Relaxed surfaces of SrLa3Al4O12 (Im-3m)

Miller indices refer to the conventional cell with roughly a = 7.6 Å. A slab's termination, or an adsorbate's site, needn't be the most stable one. Unless it was free, the lattice is the bulk crystal's, which may come from another functional.

A (310) slab (20 Al, 15 La, 60 O and 5 Sr atoms), relaxed in r2SCAN with the first 36 atoms held:
100
Lattice="7.5813 0 0 -3.7907 11.9871 0 0 0 27.6505" pbc="T T F"
O 0 0.023 12.01
Al 1.895 0 12.021
Al 5.686 0 12.021
La 0 5.994 12.021
La 3.791 5.994 12.021
O 0 11.964 12.033
O 1.877 1.792 12.638
O 5.704 1.792 12.638
O -1.877 7.774 12.615
O 1.877 7.774 12.615
O 0 3.584 13.197
Al 1.895 3.596 13.22
O 3.791 3.608 13.243
Al 5.686 3.596 13.22
La 0 9.59 13.22
Sr 3.791 9.59 13.22
O 1.914 5.4 13.802
O 5.668 5.4 13.802
O -1.877 11.405 13.825
O 1.877 11.405 13.825
La 0 1.199 14.419
La 3.791 1.199 14.419
Al -1.895 7.192 14.419
O 0 7.216 14.407
Al 1.895 7.192 14.419
O 3.791 7.169 14.43
O 1.914 2.979 15.012
O 5.668 2.979 15.012
O -1.877 8.985 15.036
O 1.877 8.985 15.036
Sr 0 4.795 15.617
La 3.791 4.795 15.617
Al -1.895 10.788 15.617
O 0 10.777 15.594
Al 1.895 10.788 15.617
O 3.791 10.8 15.641
O 4.617 0.746 7.406
O 5.632 5.829 7.91
O 0.071 0.888 8.142
O 3.411 0.7 8.262
Al 5.951 1.365 8.481
Al 1.726 1.382 8.597
Sr -0.066 7.214 8.571
La 3.974 7.162 8.607
O -1.944 9.029 8.984
O 1.91 9.167 8.989
O 1.828 3.023 9.079
O 5.795 2.982 9.055
Al 5.72 4.772 9.454
O 0.055 4.916 9.649
O 3.744 4.898 9.593
Al 1.9 4.714 9.749
La 0.034 10.711 9.703
La 3.785 10.698 9.763
O 1.942 6.615 10.024
O 1.83 0.486 10.134
O 5.707 0.487 10.051
O -1.922 6.614 10.307
Sr 3.832 2.461 10.806
O 0.013 8.396 10.82
Al 1.898 8.4 10.796
O 3.785 8.381 10.804
La -0.039 2.522 10.933
Al -1.883 8.405 10.861
O 5.721 4.211 11.396
O -1.865 10.193 11.4
O 1.879 10.206 11.407
O 1.875 4.238 11.471
O 1.853 0.597 16.229
O 5.714 0.606 16.234
O 1.909 6.592 16.184
O -1.918 6.638 16.266
La -0.037 8.279 16.687
O -0.001 2.421 16.816
Al 1.886 2.38 16.848
O 3.774 2.416 16.848
Al 5.684 2.396 16.765
La 3.813 8.334 16.781
O 5.643 4.193 17.33
O -1.864 10.221 17.481
O 1.92 4.192 17.637
O 1.92 10.27 17.554
La 0.011 0.08 17.923
Sr 3.78 0.051 17.935
Al 1.881 6.08 17.896
O 0.047 5.883 18.083
O 3.732 5.898 18.059
Al -1.895 5.993 18.183
O 1.879 7.802 18.522
O -1.898 7.771 18.59
O 1.78 1.733 18.691
O 5.735 1.884 18.681
La -0.114 3.609 18.996
La 3.935 3.589 19.024
Al -1.722 9.401 19.068
Al 1.644 9.42 19.115
O 4.163 10.078 19.363
O -0.055 9.823 19.485
O 5.666 4.887 19.74
O 2.954 10.046 20.217

A (310) slab (20 Al, 15 La, 60 O and 5 Sr atoms), relaxed in r2SCAN with the first 40 atoms held:
100
Lattice="7.5813 0 0 -3.7907 11.9871 0 0 0 28.2323" pbc="T T F"
O 1.877 0.605 12.01
O 5.704 0.605 12.01
O -1.914 6.61 12.033
O 1.914 6.61 12.033
O 0 2.374 12.638
Al 1.895 2.397 12.627
O 3.791 2.421 12.615
Al 5.686 2.397 12.627
La 0 8.391 12.627
La 3.791 8.391 12.627
O 1.914 4.19 13.243
O 5.668 4.19 13.243
O -1.914 10.172 13.22
O 1.914 10.172 13.22
La 0 0 13.825
Sr 3.791 0 13.825
Al -1.895 5.994 13.825
O 0 6.005 13.849
Al 1.895 5.994 13.825
O 3.791 5.982 13.802
O 1.877 1.816 14.43
O 5.704 1.816 14.43
O -1.877 7.797 14.407
O 1.877 7.797 14.407
La 0 3.596 15.024
La 3.791 3.596 15.024
Al -1.895 9.59 15.024
O 0 9.566 15.036
Al 1.895 9.59 15.024
O 3.791 9.613 15.012
O 1.877 5.377 15.617
O 5.704 5.377 15.617
O -1.914 11.382 15.641
O 1.914 11.382 15.641
O 0 1.187 16.199
Al 1.895 1.199 16.223
O 3.791 1.21 16.246
Al 5.686 1.199 16.223
La 0 7.192 16.223
Sr 3.791 7.192 16.223
O 0 11.765 7.65
O 3.791 11.832 7.653
Al 1.873 0.247 7.978
Al 5.708 0.247 7.978
O 1.911 1.887 8.483
O 5.671 1.887 8.483
O 0 3.589 9.073
Al 1.883 3.646 9.148
O 3.791 3.601 9.127
Al 5.699 3.646 9.148
Sr 3.791 9.693 9.213
La 0 9.708 9.264
O -1.869 11.328 9.519
O 1.869 11.328 9.519
O 1.925 5.395 9.635
O 5.657 5.395 9.635
O 0 7.347 10.013
O 3.791 7.309 10.118
La 0 1.389 10.287
La 3.791 1.373 10.279
Al -1.896 7.057 10.296
Al 1.896 7.057 10.296
O -1.86 8.97 10.66
O 1.86 8.97 10.66
O 1.904 2.969 10.857
O 5.678 2.969 10.857
Sr 0 4.796 11.447
La 3.791 4.793 11.436
O 0 10.757 11.361
O 3.791 10.77 11.401
Al -1.914 10.829 11.475
Al 1.914 10.829 11.475
O 1.909 3.02 16.767
O 5.673 3.02 16.767
O -1.885 8.934 16.803
O 1.885 8.934 16.803
O 3.791 4.732 17.402
O 0 4.782 17.449
Al 1.893 4.772 17.424
Al 5.688 4.772 17.424
La 3.791 10.739 17.594
La 0 10.806 17.602
O -1.889 6.553 17.939
O 1.889 6.553 17.939
O 1.982 0.777 18.095
O 5.599 0.777 18.095
Sr 0 2.43 18.524
La 3.791 2.463 18.47
O 0 8.234 18.551
O 3.791 8.27 18.593
Al -1.897 8.331 18.697
Al 1.897 8.331 18.697
O -1.893 10.137 18.928
O 1.893 10.137 18.928
O 1.969 4.164 19.268
O 5.612 4.164 19.268
La 0 6.043 19.716
La 3.791 6.057 19.692
O -1.88 7.315 20.292
O 1.88 7.315 20.292

A (211) slab (16 Al, 12 La, 48 O and 4 Sr atoms), relaxed in r2SCAN with the first 24 atoms held:
80
Lattice="6.5656 0 0 0 10.7216 0 0 0 28.0504" pbc="T T F"
O 2.189 1.353 12.448
O 2.189 9.368 12.448
O 2.21 4.008 12.478
O 2.21 6.714 12.478
O 4.398 0 13.229
Al 1.094 2.68 13.244
La 4.377 2.68 13.244
Al 1.094 8.041 13.244
La 4.377 8.041 13.244
O 4.356 5.361 13.259
O 6.544 1.353 14.01
O 0 4.008 14.04
O 0 6.714 14.04
O 6.544 9.368 14.01
Sr 2.189 0 14.791
Al 5.471 0 14.791
O 2.189 2.707 14.791
La 2.189 5.361 14.791
Al 5.471 5.361 14.791
O 2.189 8.015 14.791
O 4.377 4.008 15.543
O 4.377 6.714 15.543
O 4.398 1.353 15.573
O 4.398 9.368 15.573
O 2.095 0.002 7.528
O 2.227 5.359 7.587
Sr 4.272 0.005 8.513
La 4.227 5.36 8.563
Al 0.976 0.001 8.808
O 4.076 2.816 8.781
Al 1.038 5.361 8.819
O 4.076 7.902 8.782
O 6.529 1.345 9.293
O 0.017 4.011 9.27
O 0.018 6.713 9.27
O 6.529 9.378 9.292
Al 5.455 2.694 10.048
Al 5.455 8.029 10.047
O 2.155 0.001 10.175
La 2.186 2.67 10.212
O 2.24 5.362 10.17
La 2.186 8.052 10.212
O 4.38 1.34 10.948
O 4.38 9.383 10.947
O 4.395 4.024 10.961
O 4.396 6.698 10.962
Al 3.284 0 11.711
O 0.005 2.641 11.66
Al 3.295 5.36 11.726
Sr 6.537 5.361 11.741
O 0.005 8.081 11.661
La 6.493 0 11.751
La 0.054 2.671 16.291
Al 3.283 2.68 16.314
La 0.05 8.049 16.292
Al 3.279 8.035 16.312
O 6.532 0.013 16.412
O 0.02 5.365 16.359
O 2.165 1.377 17.15
O 2.158 3.995 17.095
O 2.162 6.722 17.105
O 2.141 9.341 17.109
La 4.348 0.003 17.804
O 4.383 2.646 17.847
Sr 4.417 5.367 17.836
O 4.363 8.08 17.851
Al 1.098 0 18.021
Al 1.09 5.368 17.986
O 0.02 4.002 18.738
O 0.038 6.74 18.742
O 0.022 1.35 18.801
O 6.539 9.391 18.772
Al 5.534 2.691 19.232
Al 5.525 8.031 19.23
O 2.381 5.313 19.316
O 2.478 10.608 19.281
La 2.343 2.798 19.436
La 2.346 8.006 19.447
O 4.323 2.725 20.439
O 4.324 7.96 20.444

A (100) slab (12 Al, 9 La, 36 O and 3 Sr atoms), relaxed in r2SCAN with the first 20 atoms held:
60
Lattice="7.5813 0 0 0 7.5813 0 0 0 25.1351" pbc="T T F"
O 1.914 0 11.648
O 5.668 0 11.648
O 0 1.914 11.648
Al 1.895 1.895 11.629
O 3.791 1.877 11.611
Al 5.686 1.895 11.629
O 1.877 3.791 11.611
O 5.704 3.791 11.611
O 0 5.668 11.648
Al 1.895 5.686 11.629
O 3.791 5.704 11.611
Al 5.686 5.686 11.629
La 0 0 13.524
La 3.791 0 13.524
O 1.877 1.877 13.524
O 5.704 1.877 13.524
La 0 3.791 13.524
Sr 3.791 3.791 13.524
O 1.877 5.704 13.524
O 5.704 5.704 13.524
O 1.927 0 7.797
O 5.655 0 7.797
O 0 1.927 7.797
O 3.791 1.897 7.812
O 1.897 3.791 7.812
O 5.685 3.791 7.812
O 0 5.655 7.797
O 3.791 5.685 7.812
Al 1.885 1.885 7.9
Al 5.696 1.885 7.9
Al 1.885 5.696 7.9
Al 5.696 5.696 7.9
Sr 0 0 9.701
La 3.791 0 9.68
O 1.917 1.917 9.735
O 5.665 1.917 9.735
La 0 3.791 9.68
La 3.791 3.791 9.701
O 1.917 5.665 9.735
O 5.665 5.665 9.735
Al 1.896 1.896 15.424
Al 5.685 1.896 15.424
Al 1.896 5.685 15.424
Al 5.685 5.685 15.424
O 1.923 0 15.497
O 5.658 0 15.497
O 0 1.923 15.497
O 3.791 1.875 15.475
O 1.875 3.791 15.475
O 5.706 3.791 15.475
O 0 5.658 15.497
O 3.791 5.706 15.475
La 3.791 0 17.148
La 0 3.791 17.148
La 3.791 3.791 17.147
Sr 0 0 17.222
O 1.963 1.963 17.441
O 5.619 1.963 17.441
O 1.963 5.619 17.441
O 5.619 5.619 17.441

A (411) slab (24 Al, 18 La, 72 O and 6 Sr atoms), relaxed in r2SCAN with the first 44 atoms held:
120
Lattice="10.7216 0 0 -5.3608 11.372 0 0 0 26.3616" pbc="T T F"
O -1.353 10.746 11.394
O 1.353 10.746 11.394
O -4.008 10.759 11.359
O 4.008 10.759 11.359
Al 0 0.632 11.819
Al 5.361 0.632 11.819
La -2.68 6.318 11.819
O 0 6.342 11.828
La 2.68 6.318 11.819
O 5.361 6.293 11.81
O 4.008 1.889 12.244
O 6.714 1.889 12.244
O 1.353 1.877 12.279
O 9.368 1.877 12.279
Al 2.68 3.159 12.712
Al 8.041 3.159 12.712
O -2.654 8.845 12.712
La 0 8.845 12.712
O 2.654 8.845 12.712
Sr 5.361 8.845 12.712
O 4.008 4.441 13.146
O 6.714 4.441 13.146
O -1.353 4.429 13.181
O 1.353 4.429 13.181
O 0 0.025 13.614
La 2.68 0 13.606
La 8.041 0 13.606
Al 0 5.686 13.606
Al 5.361 5.686 13.606
O 0 11.347 13.597
O -1.353 6.943 14.031
O 1.353 6.943 14.031
O 4.008 6.931 14.066
O 6.714 6.931 14.066
La 0 2.527 14.499
O 2.654 2.527 14.499
Sr 5.361 2.527 14.499
O 8.067 2.527 14.499
Al -2.68 8.213 14.499
Al 2.68 8.213 14.499
O -1.353 9.495 14.933
O 1.353 9.495 14.933
O -4.008 9.483 14.968
O 4.008 9.483 14.968
O 0.013 0.584 7.603
O -0.131 7.789 8.263
O 5.217 7.904 8.251
Al -0.001 2.091 8.45
La -2.572 7.663 8.475
La 2.727 7.663 8.482
Al 5.359 2.431 8.556
O 3.878 3.172 8.556
O 6.834 3.18 8.555
O -1.41 3.068 8.759
O 1.401 3.074 8.761
O 2.722 10.049 9.082
O -2.689 10.061 9.08
La 5.373 10.163 9.07
Al 2.63 4.342 9.244
Al 8.085 4.343 9.246
Sr 0.01 10.008 9.288
O -1.427 5.715 9.52
O 1.44 5.741 9.47
O 3.963 5.697 9.512
O 6.773 5.724 9.473
O 5.362 1.158 9.726
Al 0.009 6.898 9.931
Al 5.369 6.963 9.898
O -0.003 1.248 10.075
La 2.608 1.247 10.137
La 8.116 1.25 10.141
O 6.742 8.163 10.447
O 3.972 8.145 10.51
O -1.364 8.175 10.528
O 1.359 8.178 10.481
Al -2.704 9.484 10.943
Al 2.704 9.483 10.946
O 2.749 3.783 10.951
O 7.955 3.783 10.952
Sr 0 3.855 10.963
La 5.353 3.974 11.102
La 8.05 4.925 15.334
O -0.006 4.999 15.334
O 5.362 5.056 15.346
La 2.67 4.994 15.357
Al 0.011 10.731 15.372
Al 5.341 10.732 15.393
O 1.348 0.626 15.828
O 9.382 0.647 15.815
O 4.019 0.656 15.782
O 6.685 0.663 15.793
O 2.722 7.546 16.243
Sr 0.016 7.592 16.241
La 5.343 7.606 16.2
Al 2.677 1.921 16.387
Al 8.044 1.875 16.399
O -2.689 7.664 16.443
O -1.282 3.118 16.796
O 1.278 3.126 16.797
O 4.084 3.146 16.839
O 6.637 3.136 16.843
Al 0.021 4.491 17.062
Al 5.342 4.511 17.058
La -2.697 10.187 17.081
La 2.682 10.039 17.245
O 5.337 10.065 17.192
O -0.033 10.248 17.236
O -1.284 5.623 17.601
O 1.313 5.674 17.578
O 4.083 5.745 17.584
O 6.617 5.712 17.577
La 5.362 1.209 17.842
Al -2.664 6.587 17.874
Al 2.665 6.736 17.883
O 7.921 0.924 18.036
O 2.805 0.969 18.024
Sr -0.011 1.193 17.95
O 2.619 8.249 18.709
O -3.203 8.785 19.102
O -2.554 7.632 19.363
